Relaxed surfaces of OsMn3Fe3N7 (R3)

Miller indices refer to the conventional cell with roughly a = 8.0 Å, c = 7.5 Å. A slab's termination, or an adsorbate's site, needn't be the most stable one. Unless it was free, the lattice is the bulk crystal's, which may come from another functional.

A (21-31) slab (12 Fe, 12 Mn, 28 N and 4 Os atoms, net moment 2.1 μB), relaxed in r2SCAN with the first 28 atoms held:
56
Lattice="5.4705 0 0 2.6833 11.0843 0 0 0 22.8902" pbc="T T F"
N 5.434 6.346 9.829
N 2.718 7.903 9.767
N 2.699 11.029 9.79
N 2.768 1.625 9.876
N 5.522 3.171 9.864
N 2.685 4.709 9.887
N 5.363 9.476 9.859
Mn 0.962 1.522 10.434
Os 6.314 4.83 10.445
Fe 6.313 11.055 10.411
Mn 3.696 3.155 10.546
Fe 3.566 6.334 10.532
Fe 6.405 7.962 10.483
Mn 3.57 9.42 10.515
N 0.929 1.561 12.344
N 3.645 0.004 12.406
N 3.575 3.134 12.436
N 6.381 4.686 12.367
N 6.417 7.912 12.441
N 3.663 6.367 12.453
N 3.579 9.45 12.464
Fe 4.524 4.713 12.988
Mn 1.856 6.264 13.011
Os 7.209 9.571 13.023
Fe 4.616 1.62 13.06
Mn 1.781 3.078 13.092
Mn 4.591 7.897 13.123
Fe 4.461 11.076 13.109
N 1.765 0.029 7.42
N 4.63 1.504 7.409
N 1.879 6.221 7.45
N 4.486 7.874 7.414
N 7.339 9.516 7.382
N 1.915 3.309 7.478
N 4.396 4.72 7.515
Fe 5.44 6.324 7.822
Fe 2.744 1.639 7.942
Fe 5.511 3.204 7.886
Mn 2.744 7.786 7.896
Mn 5.426 9.412 7.925
Os 2.696 11.054 7.887
Mn 2.73 4.755 7.967
N 1.809 6.111 14.932
N 7.361 9.136 15.01
N 4.632 1.607 15.064
N 1.809 3.092 15.092
N 4.641 7.879 15.073
N 4.377 11.012 15.092
Fe 5.541 9.546 15.225
Os 5.418 3.296 15.347
Fe 2.941 4.647 15.259
Fe 5.403 6.155 15.252
Mn 7.972 10.895 15.26
Mn 2.76 1.431 15.451
Mn 2.852 7.541 15.564
N 4.612 4.688 16.188

A (21-31) slab (12 Fe, 12 Mn, 28 N and 4 Os atoms, net moment 2 μB), relaxed in r2SCAN with the first 28 atoms held:
56
Lattice="5.4705 0 0 2.6833 11.0843 0 0 0 22.8902" pbc="T T F"
N 7.339 9.516 6.132
N 1.765 0.029 6.17
N 4.63 1.504 6.159
N 1.915 3.309 6.228
N 1.879 6.221 6.2
N 4.486 7.874 6.164
N 4.396 4.72 6.265
Fe 5.511 3.204 6.636
Fe 5.44 6.324 6.572
Mn 2.744 7.786 6.646
Os 2.696 11.054 6.637
Fe 2.744 1.639 6.692
Mn 2.73 4.755 6.717
Mn 5.426 9.412 6.675
N 2.718 7.903 8.517
N 2.699 11.029 8.54
N 2.768 1.625 8.626
N 5.522 3.171 8.614
N 2.685 4.709 8.637
N 5.434 6.346 8.579
N 5.363 9.476 8.609
Mn 0.962 1.522 9.184
Os 6.314 4.83 9.195
Fe 6.405 7.962 9.233
Fe 6.313 11.055 9.161
Mn 3.696 3.155 9.296
Fe 3.566 6.334 9.282
Mn 3.57 9.42 9.265
N 3.667 0.081 11.139
N 0.941 1.527 11.129
N 6.317 4.678 11.091
N 3.533 3.146 11.178
N 3.666 6.373 11.191
N 6.464 7.863 11.189
N 3.508 9.477 11.208
Mn 1.847 6.212 11.691
Mn 4.616 7.923 11.811
Os 7.124 9.619 11.812
Fe 4.492 11.019 11.847
Fe 4.64 1.711 11.853
Mn 1.766 3.087 11.864
Fe 4.477 4.716 11.862
N 1.765 6.096 13.616
N 4.595 7.876 13.776
N 7.299 9.129 13.777
N 4.317 10.998 13.842
N 4.606 1.611 13.87
N 1.8 3.087 13.868
Fe 2.92 4.668 14.013
Fe 5.364 6.159 13.988
Fe 5.482 9.544 13.956
Mn 7.919 10.885 14.019
Os 5.406 3.296 14.096
Mn 2.722 1.397 14.195
Mn 2.81 7.521 14.251
N 4.597 4.687 14.944

A (21-31) slab (12 Fe, 12 Mn, 28 N and 4 Os atoms, net moment 2 μB), relaxed in r2SCAN with the first 28 atoms held:
56
Lattice="5.4705 0 0 2.6833 11.0843 0 0 0 22.8902" pbc="T T F"
N 4.612 4.688 5.452
Mn 2.852 7.541 6.076
Mn 2.76 1.431 6.19
Os 5.418 3.296 6.293
Fe 2.941 4.647 6.382
Fe 5.403 6.155 6.388
Fe 5.541 9.546 6.415
Mn 7.972 10.895 6.38
N 1.809 3.092 6.548
N 4.377 11.012 6.548
N 4.632 1.607 6.576
N 4.641 7.879 6.567
N 7.361 9.136 6.63
N 1.809 6.111 6.708
Mn 1.781 3.078 8.548
Mn 4.591 7.897 8.517
Fe 4.461 11.076 8.531
Fe 4.616 1.62 8.58
Mn 1.856 6.264 8.629
Os 7.209 9.571 8.618
Fe 4.524 4.713 8.652
N 3.645 0.004 9.234
N 3.575 3.134 9.205
N 3.663 6.367 9.187
N 6.417 7.912 9.199
N 3.579 9.45 9.176
N 0.929 1.561 9.296
N 6.381 4.686 9.273
Mn 3.74 3.111 11.12
Fe 3.465 6.332 11.097
Mn 3.579 9.431 11.12
Mn 0.993 1.577 11.198
Os 6.441 4.943 11.173
Fe 6.369 7.919 11.162
Fe 6.306 10.999 11.208
N 2.805 1.579 11.779
N 5.594 3.253 11.752
N 5.354 6.319 11.764
N 5.357 9.445 11.823
N 2.731 4.696 11.858
N 2.683 7.929 11.883
N 2.681 11.063 11.882
Fe 2.761 1.632 13.71
Fe 5.538 3.213 13.719
Mn 2.753 4.748 13.749
Mn 2.73 7.794 13.746
Mn 5.422 9.404 13.748
Fe 5.417 6.321 13.806
Os 2.705 11.064 13.769
N 1.772 0.024 14.241
N 4.649 1.518 14.237
N 1.935 3.297 14.2
N 4.421 4.708 14.179
N 1.868 6.218 14.18
N 4.468 7.877 14.238
N 7.341 9.531 14.273

A (21-31) slab with N added as an adsorbate (24 Fe, 24 Mn, 57 N and 8 Os atoms, net moment 1.1 μB), relaxed in r2SCAN with the first 56 atoms held:
113
Lattice="10.9411 0 0 2.6833 11.0843 0 0 0 22.8902" pbc="T T F"
N 7.339 9.516 6.132
N 12.81 9.516 6.132
N 1.765 0.029 6.17
N 7.235 0.029 6.17
N 4.63 1.504 6.159
N 10.101 1.504 6.159
N 1.915 3.309 6.228
N 7.385 3.309 6.228
N 1.879 6.221 6.2
N 7.349 6.221 6.2
N 4.486 7.874 6.164
N 9.956 7.874 6.164
N 4.396 4.72 6.265
N 9.867 4.72 6.265
Fe 5.511 3.204 6.636
Fe 10.982 3.204 6.636
Fe 5.44 6.324 6.572
Fe 10.911 6.324 6.572
Mn 2.744 7.786 6.646
Mn 8.215 7.786 6.646
Os 2.696 11.054 6.637
Os 8.167 11.054 6.637
Fe 2.744 1.639 6.692
Fe 8.215 1.639 6.692
Mn 2.73 4.755 6.717
Mn 8.201 4.755 6.717
Mn 5.426 9.412 6.675
Mn 10.896 9.412 6.675
N 2.718 7.903 8.517
N 8.189 7.903 8.517
N 2.699 11.029 8.54
N 8.17 11.029 8.54
N 2.768 1.625 8.626
N 8.239 1.625 8.626
N 5.522 3.171 8.614
N 10.993 3.171 8.614
N 2.685 4.709 8.637
N 8.155 4.709 8.637
N 5.434 6.346 8.579
N 10.904 6.346 8.579
N 5.363 9.476 8.609
N 10.834 9.476 8.609
Mn 0.962 1.522 9.184
Mn 6.432 1.522 9.184
Os 6.314 4.83 9.195
Os 11.785 4.83 9.195
Fe 6.405 7.962 9.233
Fe 11.875 7.962 9.233
Fe 6.313 11.055 9.161
Fe 11.783 11.055 9.161
Mn 3.696 3.155 9.296
Mn 9.167 3.155 9.296
Fe 3.566 6.334 9.282
Fe 9.037 6.334 9.282
Mn 3.57 9.42 9.265
Mn 9.041 9.42 9.265
N 3.661 0.082 11.142
N 9.12 0.081 11.146
N 0.926 1.525 11.121
N 6.383 1.491 11.103
N 6.259 4.648 11.096
N 11.768 4.7 11.092
N 3.487 3.143 11.181
N 8.981 3.116 11.18
N 3.7 6.397 11.19
N 9.14 6.351 11.199
N 6.49 7.907 11.186
N 11.929 7.905 11.184
N 3.514 9.467 11.215
N 9.002 9.467 11.236
Mn 1.87 6.269 11.642
Mn 7.295 6.203 11.693
Fe 4.602 1.697 11.767
Mn 7.164 3.049 11.836
Fe 4.445 4.717 11.823
Fe 9.913 4.679 11.825
Mn 4.64 7.944 11.836
Os 12.603 9.643 11.833
Fe 4.478 11.017 11.832
Fe 10.096 1.671 11.86
Mn 1.704 3.084 11.874
Mn 10.087 7.903 11.859
Os 7.145 9.647 11.854
Fe 9.951 11.016 11.896
N 1.904 6.299 13.569
N 7.188 6.118 13.662
N 1.823 2.832 13.806
N 4.221 4.539 13.841
N 9.768 4.969 13.782
N 10.148 7.797 13.848
N 4.655 7.874 13.825
N 7.399 9.221 13.806
N 12.775 9.194 13.798
N 4.437 11.015 13.824
N 7.247 0.03 13.884
N 10.188 1.588 13.89
N 7.021 2.982 13.893
Os 10.834 3.39 14.009
Fe 8.041 4.514 13.965
Fe 5.323 6.114 13.957
Fe 5.56 9.534 13.969
Fe 10.939 9.519 14
Mn 13.524 10.894 14.031
Mn 8.307 1.602 14.14
Mn 2.904 1.33 14.235
Os 5.164 2.96 14.162
Fe 2.315 4.581 14.249
Fe 11.105 6.197 14.225
Mn 8.063 10.948 14.214
Mn 8.294 7.55 14.286
Mn 2.872 7.682 14.364
N 4.648 1.474 15.063
N 11.73 4.701 15.219

A (21-31) slab with N added as an adsorbate (24 Fe, 24 Mn, 57 N and 8 Os atoms, net moment 4.9 μB), relaxed in r2SCAN with the first 56 atoms held:
113
Lattice="10.9411 0 0 2.6833 11.0843 0 0 0 22.8902" pbc="T T F"
N 7.339 9.516 6.132
N 12.81 9.516 6.132
N 1.765 0.029 6.17
N 7.235 0.029 6.17
N 4.63 1.504 6.159
N 10.101 1.504 6.159
N 1.915 3.309 6.228
N 7.385 3.309 6.228
N 1.879 6.221 6.2
N 7.349 6.221 6.2
N 4.486 7.874 6.164
N 9.956 7.874 6.164
N 4.396 4.72 6.265
N 9.867 4.72 6.265
Fe 5.511 3.204 6.636
Fe 10.982 3.204 6.636
Fe 5.44 6.324 6.572
Fe 10.911 6.324 6.572
Mn 2.744 7.786 6.646
Mn 8.215 7.786 6.646
Os 2.696 11.054 6.637
Os 8.167 11.054 6.637
Fe 2.744 1.639 6.692
Fe 8.215 1.639 6.692
Mn 2.73 4.755 6.717
Mn 8.201 4.755 6.717
Mn 5.426 9.412 6.675
Mn 10.896 9.412 6.675
N 2.718 7.903 8.517
N 8.189 7.903 8.517
N 2.699 11.029 8.54
N 8.17 11.029 8.54
N 2.768 1.625 8.626
N 8.239 1.625 8.626
N 5.522 3.171 8.614
N 10.993 3.171 8.614
N 2.685 4.709 8.637
N 8.155 4.709 8.637
N 5.434 6.346 8.579
N 10.904 6.346 8.579
N 5.363 9.476 8.609
N 10.834 9.476 8.609
Mn 0.962 1.522 9.184
Mn 6.432 1.522 9.184
Os 6.314 4.83 9.195
Os 11.785 4.83 9.195
Fe 6.405 7.962 9.233
Fe 11.875 7.962 9.233
Fe 6.313 11.055 9.161
Fe 11.783 11.055 9.161
Mn 3.696 3.155 9.296
Mn 9.167 3.155 9.296
Fe 3.566 6.334 9.282
Fe 9.037 6.334 9.282
Mn 3.57 9.42 9.265
Mn 9.041 9.42 9.265
N 3.685 0.075 11.14
N 9.125 0.104 11.131
N 0.952 1.491 11.087
N 6.438 1.529 11.106
N 11.767 4.635 11.109
N 6.312 4.669 11.088
N 9.024 3.131 11.195
N 3.513 3.162 11.159
N 3.648 6.358 11.198
N 9.127 6.431 11.203
N 6.395 7.888 11.192
N 11.954 7.879 11.189
N 3.485 9.446 11.208
N 9.025 9.51 11.213
Mn 1.827 6.188 11.695
Mn 7.286 6.228 11.69
Os 7.162 9.579 11.736
Fe 4.643 1.725 11.771
Fe 10.131 1.674 11.784
Fe 9.909 4.761 11.812
Mn 10.119 7.964 11.832
Os 12.573 9.651 11.84
Fe 4.491 10.975 11.811
Mn 1.752 3.02 11.917
Mn 7.248 3.076 11.875
Fe 4.464 4.71 11.863
Mn 4.57 7.914 11.853
Fe 9.972 11.06 11.897
N 7.16 6.13 13.63
N 7.368 9.078 13.64
N 4.592 1.611 13.715
N 1.805 6.104 13.651
N 4.29 10.939 13.736
N 4.63 7.935 13.831
N 10.07 7.94 13.813
N 12.768 9.21 13.796
N 1.9 2.892 13.934
N 7.271 3.039 13.889
Fe 8.281 4.664 13.889
Fe 10.892 6.258 13.921
N 9.792 11.078 13.878
Os 5.395 3.251 14.028
N 10.164 4.507 14.007
Fe 2.87 4.618 14.028
Fe 5.298 6.168 14.033
Fe 10.942 9.612 13.979
Os 10.951 2.876 14.103
Fe 5.59 9.56 14.114
Mn 13.405 10.939 14.108
Mn 8.299 7.49 14.228
Mn 7.891 10.86 14.183
Mn 8.279 1.41 14.286
Mn 2.81 7.586 14.26
Mn 2.798 1.157 14.438
N 10.119 1.477 14.939
N 4.575 4.615 14.911
N 6.34 10.795 15.271

A (21-31) slab (24 Fe, 24 Mn, 56 N and 8 Os atoms, net moment 4.1 μB), relaxed in r2SCAN with the first 56 atoms held:
112
Lattice="10.9411 0 0 2.6833 11.0843 0 0 0 22.8902" pbc="T T F"
N 7.339 9.516 6.132
N 12.81 9.516 6.132
N 1.765 0.029 6.17
N 7.235 0.029 6.17
N 4.63 1.504 6.159
N 10.101 1.504 6.159
N 1.915 3.309 6.228
N 7.385 3.309 6.228
N 1.879 6.221 6.2
N 7.349 6.221 6.2
N 4.486 7.874 6.164
N 9.956 7.874 6.164
N 4.396 4.72 6.265
N 9.867 4.72 6.265
Fe 5.511 3.204 6.636
Fe 10.982 3.204 6.636
Fe 5.44 6.324 6.572
Fe 10.911 6.324 6.572
Mn 2.744 7.786 6.646
Mn 8.215 7.786 6.646
Os 2.696 11.054 6.637
Os 8.167 11.054 6.637
Fe 2.744 1.639 6.692
Fe 8.215 1.639 6.692
Mn 2.73 4.755 6.717
Mn 8.201 4.755 6.717
Mn 5.426 9.412 6.675
Mn 10.896 9.412 6.675
N 2.718 7.903 8.517
N 8.189 7.903 8.517
N 2.699 11.029 8.54
N 8.17 11.029 8.54
N 2.768 1.625 8.626
N 8.239 1.625 8.626
N 5.522 3.171 8.614
N 10.993 3.171 8.614
N 2.685 4.709 8.637
N 8.155 4.709 8.637
N 5.434 6.346 8.579
N 10.904 6.346 8.579
N 5.363 9.476 8.609
N 10.834 9.476 8.609
Mn 0.962 1.522 9.184
Mn 6.432 1.522 9.184
Os 6.314 4.83 9.195
Os 11.785 4.83 9.195
Fe 6.405 7.962 9.233
Fe 11.875 7.962 9.233
Fe 6.313 11.055 9.161
Fe 11.783 11.055 9.161
Mn 3.696 3.155 9.296
Mn 9.167 3.155 9.296
Fe 3.566 6.334 9.282
Fe 9.037 6.334 9.282
Mn 3.57 9.42 9.265
Mn 9.041 9.42 9.265
N 3.654 0.068 11.142
N 9.122 0.111 11.127
N 0.952 1.485 11.096
N 6.398 1.537 11.116
N 11.752 4.641 11.104
N 6.307 4.68 11.092
N 3.518 3.14 11.172
N 9.018 3.113 11.189
N 3.658 6.349 11.193
N 9.142 6.419 11.203
N 6.436 7.876 11.187
N 11.959 7.889 11.189
N 3.488 9.441 11.212
N 8.973 9.499 11.211
Mn 1.829 6.194 11.678
Mn 7.305 6.23 11.677
Fe 4.624 1.707 11.834
Fe 10.134 1.665 11.799
Fe 9.896 4.733 11.819
Mn 4.585 7.901 11.82
Mn 10.108 7.975 11.818
Os 7.12 9.615 11.813
Os 12.575 9.664 11.842
Fe 9.957 11.043 11.838
Mn 1.736 3.038 11.878
Mn 7.239 3.08 11.857
Fe 4.467 4.693 11.873
Fe 4.462 10.969 11.856
N 1.793 6.093 13.639
N 7.147 6.165 13.613
N 7.158 0.028 13.827
N 4.558 7.877 13.788
N 10.048 7.947 13.808
N 7.313 9.146 13.779
N 12.756 9.208 13.795
N 4.303 10.956 13.847
N 4.632 1.596 13.854
N 1.84 2.98 13.898
N 7.248 3.062 13.877
Fe 8.241 4.687 13.877
Fe 10.889 6.28 13.932
N 10.119 4.537 13.969
Fe 2.867 4.624 14.049
Fe 5.287 6.146 14.013
Fe 5.488 9.52 13.963
Fe 10.937 9.613 13.96
Mn 7.977 10.888 14.018
Os 10.898 2.898 14.097
Os 5.386 3.293 14.095
Mn 2.775 1.301 14.176
Mn 8.272 7.524 14.24
Mn 13.394 10.933 14.169
Mn 8.301 1.457 14.266
Mn 2.764 7.576 14.266
N 10.117 1.503 14.98
N 4.549 4.657 14.968

A (21-31) slab with O added as an adsorbate (24 Fe, 24 Mn, 56 N, 1 O and 8 Os atoms, net moment 5.7 μB), relaxed in r2SCAN with the first 56 atoms held:
113
Lattice="10.9411 0 0 2.6833 11.0843 0 0 0 22.8902" pbc="T T F"
N 7.339 9.516 6.132
N 12.81 9.516 6.132
N 1.765 0.029 6.17
N 7.235 0.029 6.17
N 4.63 1.504 6.159
N 10.101 1.504 6.159
N 1.915 3.309 6.228
N 7.385 3.309 6.228
N 1.879 6.221 6.2
N 7.349 6.221 6.2
N 4.486 7.874 6.164
N 9.956 7.874 6.164
N 4.396 4.72 6.265
N 9.867 4.72 6.265
Fe 5.511 3.204 6.636
Fe 10.982 3.204 6.636
Fe 5.44 6.324 6.572
Fe 10.911 6.324 6.572
Mn 2.744 7.786 6.646
Mn 8.215 7.786 6.646
Os 2.696 11.054 6.637
Os 8.167 11.054 6.637
Fe 2.744 1.639 6.692
Fe 8.215 1.639 6.692
Mn 2.73 4.755 6.717
Mn 8.201 4.755 6.717
Mn 5.426 9.412 6.675
Mn 10.896 9.412 6.675
N 2.718 7.903 8.517
N 8.189 7.903 8.517
N 2.699 11.029 8.54
N 8.17 11.029 8.54
N 2.768 1.625 8.626
N 8.239 1.625 8.626
N 5.522 3.171 8.614
N 10.993 3.171 8.614
N 2.685 4.709 8.637
N 8.155 4.709 8.637
N 5.434 6.346 8.579
N 10.904 6.346 8.579
N 5.363 9.476 8.609
N 10.834 9.476 8.609
Mn 0.962 1.522 9.184
Mn 6.432 1.522 9.184
Os 6.314 4.83 9.195
Os 11.785 4.83 9.195
Fe 6.405 7.962 9.233
Fe 11.875 7.962 9.233
Fe 6.313 11.055 9.161
Fe 11.783 11.055 9.161
Mn 3.696 3.155 9.296
Mn 9.167 3.155 9.296
Fe 3.566 6.334 9.282
Fe 9.037 6.334 9.282
Mn 3.57 9.42 9.265
Mn 9.041 9.42 9.265
N 0.986 1.516 11.127
N 6.369 1.539 11.138
N 11.829 4.797 11.095
N 6.35 4.852 11.103
N 9.224 0.035 11.165
N 3.498 3.1 11.158
N 9.024 3.134 11.168
N 3.659 6.257 11.175
N 9.147 6.302 11.177
N 6.197 7.9 11.158
N 11.647 7.896 11.164
N 3.603 9.545 11.214
N 9.075 9.568 11.23
N 6.46 10.995 11.19
Mn 1.849 6.385 11.737
Mn 7.351 6.422 11.747
Os 12.633 9.446 11.673
Fe 4.575 1.647 11.848
Mn 1.732 3.135 11.849
Mn 7.191 3.158 11.75
Fe 4.488 4.606 11.795
Mn 4.376 7.877 11.805
Os 7.242 9.357 11.844
Fe 4.604 11.065 11.842
Fe 7.372 0.046 11.854
Fe 10.127 1.694 11.858
Fe 9.982 4.683 11.862
Mn 9.834 7.903 11.923
N 7.319 6.158 13.626
N 1.84 6.254 13.693
N 4.488 7.824 13.694
N 7.488 9.714 13.734
N 12.89 9.667 13.71
N 7.43 0.113 13.849
N 1.889 3.334 13.819
N 7.099 3.277 13.763
N 10.001 1.436 13.866
N 4.436 1.756 13.866
Os 10.912 3.11 13.903
Fe 8.354 4.637 13.943
N 9.875 8.005 13.893
Fe 11.014 9.517 13.923
N 4.791 10.896 13.855
Fe 2.992 4.855 14.013
Fe 10.985 6.523 14.019
Mn 2.618 7.92 13.998
Os 5.266 3.449 14.129
N 10.205 4.815 14.097
Mn 0.296 0.08 14.175
Mn 2.543 1.605 14.183
Mn 8.203 1.798 14.17
Mn 7.991 7.883 14.17
Fe 5.675 9.261 14.175
Mn 5.602 0.281 14.322
Fe 5.616 6.509 14.548
N 4.627 4.894 15.021
O 6.527 7.998 15.408

A (21-31) slab with O added as an adsorbate (24 Fe, 24 Mn, 56 N, 1 O and 8 Os atoms, net moment 5.8 μB), relaxed in r2SCAN with the first 56 atoms held:
113
Lattice="10.9411 0 0 2.6833 11.0843 0 0 0 22.8902" pbc="T T F"
N 7.339 9.516 6.132
N 12.81 9.516 6.132
N 1.765 0.029 6.17
N 7.235 0.029 6.17
N 4.63 1.504 6.159
N 10.101 1.504 6.159
N 1.915 3.309 6.228
N 7.385 3.309 6.228
N 1.879 6.221 6.2
N 7.349 6.221 6.2
N 4.486 7.874 6.164
N 9.956 7.874 6.164
N 4.396 4.72 6.265
N 9.867 4.72 6.265
Fe 5.511 3.204 6.636
Fe 10.982 3.204 6.636
Fe 5.44 6.324 6.572
Fe 10.911 6.324 6.572
Mn 2.744 7.786 6.646
Mn 8.215 7.786 6.646
Os 2.696 11.054 6.637
Os 8.167 11.054 6.637
Fe 2.744 1.639 6.692
Fe 8.215 1.639 6.692
Mn 2.73 4.755 6.717
Mn 8.201 4.755 6.717
Mn 5.426 9.412 6.675
Mn 10.896 9.412 6.675
N 2.718 7.903 8.517
N 8.189 7.903 8.517
N 2.699 11.029 8.54
N 8.17 11.029 8.54
N 2.768 1.625 8.626
N 8.239 1.625 8.626
N 5.522 3.171 8.614
N 10.993 3.171 8.614
N 2.685 4.709 8.637
N 8.155 4.709 8.637
N 5.434 6.346 8.579
N 10.904 6.346 8.579
N 5.363 9.476 8.609
N 10.834 9.476 8.609
Mn 0.962 1.522 9.184
Mn 6.432 1.522 9.184
Os 6.314 4.83 9.195
Os 11.785 4.83 9.195
Fe 6.405 7.962 9.233
Fe 11.875 7.962 9.233
Fe 6.313 11.055 9.161
Fe 11.783 11.055 9.161
Mn 3.696 3.155 9.296
Mn 9.167 3.155 9.296
Fe 3.566 6.334 9.282
Fe 9.037 6.334 9.282
Mn 3.57 9.42 9.265
Mn 9.041 9.42 9.265
N 0.926 1.536 11.096
N 6.392 1.564 11.11
N 11.797 4.714 11.089
N 6.362 4.817 11.096
N 9.154 0.058 11.16
N 3.528 3.129 11.18
N 8.996 3.129 11.173
N 9.115 6.281 11.167
N 3.631 6.35 11.181
N 11.748 7.838 11.176
N 6.373 7.873 11.203
N 3.544 9.445 11.24
N 9.074 9.494 11.174
N 6.437 11.054 11.197
Os 12.581 9.494 11.577
Mn 1.739 3.103 11.83
Mn 7.208 3.139 11.836
Fe 4.485 4.709 11.837
Mn 1.833 6.24 11.845
Mn 7.348 6.343 11.813
Mn 4.558 7.866 11.822
Fe 4.534 11.081 11.805
Fe 7.3 0.038 11.852
Fe 4.622 1.683 11.879
Fe 10.108 1.705 11.889
Fe 9.961 4.668 11.873
Mn 9.892 7.845 11.9
Os 7.264 9.503 11.872
N 12.614 9.41 13.547
N 1.871 0.115 13.734
N 4.465 7.66 13.666
N 1.704 3.187 13.826
N 7.331 6.222 13.756
N 1.904 6.324 13.801
N 7.366 0.087 13.855
N 4.669 1.417 13.854
N 10.193 1.396 13.851
N 7.185 3.155 13.86
N 10.013 7.735 13.872
N 6.987 9.326 13.909
Fe 2.862 4.684 14.021
Fe 5.437 6.07 13.951
Fe 10.77 9.446 13.962
Mn 8.218 10.778 14.035
Os 5.305 3.209 14.074
Os 10.755 3.229 14.058
Fe 8.336 4.647 14.07
Fe 10.961 6.13 14.084
Mn 8.173 7.876 14.085
Mn 2.802 1.679 14.177
Mn 8.325 1.68 14.193
Fe 5.122 9.378 14.277
Mn 2.723 7.951 14.395
Mn 2.804 10.807 14.372
N 4.55 4.67 14.868
N 10.035 4.691 14.893
O 3.485 9.38 15.451

A (21-31) slab (24 Fe, 24 Mn, 56 N and 8 Os atoms, net moment 4.1 μB), relaxed in r2SCAN with the first 56 atoms held:
112
Lattice="10.9411 0 0 2.6833 11.0843 0 0 0 22.8902" pbc="T T F"
N 7.339 9.516 6.132
N 12.81 9.516 6.132
N 1.765 0.029 6.17
N 7.235 0.029 6.17
N 4.63 1.504 6.159
N 10.101 1.504 6.159
N 1.915 3.309 6.228
N 7.385 3.309 6.228
N 1.879 6.221 6.2
N 7.349 6.221 6.2
N 4.486 7.874 6.164
N 9.956 7.874 6.164
N 4.396 4.72 6.265
N 9.867 4.72 6.265
Fe 5.511 3.204 6.636
Fe 10.982 3.204 6.636
Fe 5.44 6.324 6.572
Fe 10.911 6.324 6.572
Mn 2.744 7.786 6.646
Mn 8.215 7.786 6.646
Os 2.696 11.054 6.637
Os 8.167 11.054 6.637
Fe 2.744 1.639 6.692
Fe 8.215 1.639 6.692
Mn 2.73 4.755 6.717
Mn 8.201 4.755 6.717
Mn 5.426 9.412 6.675
Mn 10.896 9.412 6.675
N 2.718 7.903 8.517
N 8.189 7.903 8.517
N 2.699 11.029 8.54
N 8.17 11.029 8.54
N 2.768 1.625 8.626
N 8.239 1.625 8.626
N 5.522 3.171 8.614
N 10.993 3.171 8.614
N 2.685 4.709 8.637
N 8.155 4.709 8.637
N 5.434 6.346 8.579
N 10.904 6.346 8.579
N 5.363 9.476 8.609
N 10.834 9.476 8.609
Mn 0.962 1.522 9.184
Mn 6.432 1.522 9.184
Os 6.314 4.83 9.195
Os 11.785 4.83 9.195
Fe 6.405 7.962 9.233
Fe 11.875 7.962 9.233
Fe 6.313 11.055 9.161
Fe 11.783 11.055 9.161
Mn 3.696 3.155 9.296
Mn 9.167 3.155 9.296
Fe 3.566 6.334 9.282
Fe 9.037 6.334 9.282
Mn 3.57 9.42 9.265
Mn 9.041 9.42 9.265
N 3.661 0.077 11.138
N 9.132 0.077 11.138
N 0.937 1.523 11.128
N 6.408 1.523 11.128
N 6.314 4.675 11.091
N 11.784 4.675 11.091
N 3.531 3.142 11.178
N 9.002 3.141 11.178
N 3.664 6.37 11.191
N 9.135 6.37 11.191
N 6.462 7.859 11.189
N 11.932 7.86 11.189
N 3.503 9.472 11.208
N 8.973 9.473 11.208
Mn 1.845 6.209 11.69
Mn 7.316 6.209 11.691
Mn 4.614 7.92 11.811
Mn 10.084 7.92 11.811
Os 7.118 9.617 11.814
Os 12.589 9.617 11.814
Fe 4.486 11.014 11.848
Fe 9.957 11.015 11.849
Fe 4.635 1.705 11.851
Fe 10.106 1.705 11.852
Mn 1.762 3.084 11.86
Mn 7.233 3.083 11.86
Fe 4.474 4.712 11.863
Fe 9.944 4.711 11.864
N 1.761 6.093 13.616
N 7.231 6.093 13.616
N 4.591 7.873 13.776
N 10.062 7.873 13.776
N 7.294 9.128 13.779
N 12.765 9.127 13.779
N 4.311 10.997 13.843
N 9.782 10.997 13.843
N 4.598 1.611 13.868
N 10.069 1.612 13.869
N 1.793 3.086 13.864
N 7.264 3.086 13.864
Fe 2.915 4.666 14.014
Fe 8.386 4.666 14.012
Fe 5.36 6.157 13.99
Fe 10.831 6.156 13.99
Fe 5.477 9.542 13.958
Fe 10.948 9.542 13.958
Mn 7.913 10.885 14.018
Mn 13.383 10.885 14.019
Os 5.4 3.294 14.098
Os 10.87 3.295 14.1
Mn 2.714 1.396 14.197
Mn 8.185 1.396 14.197
Mn 2.806 7.519 14.252
Mn 8.276 7.519 14.251
N 4.592 4.686 14.948
N 10.061 4.687 14.949
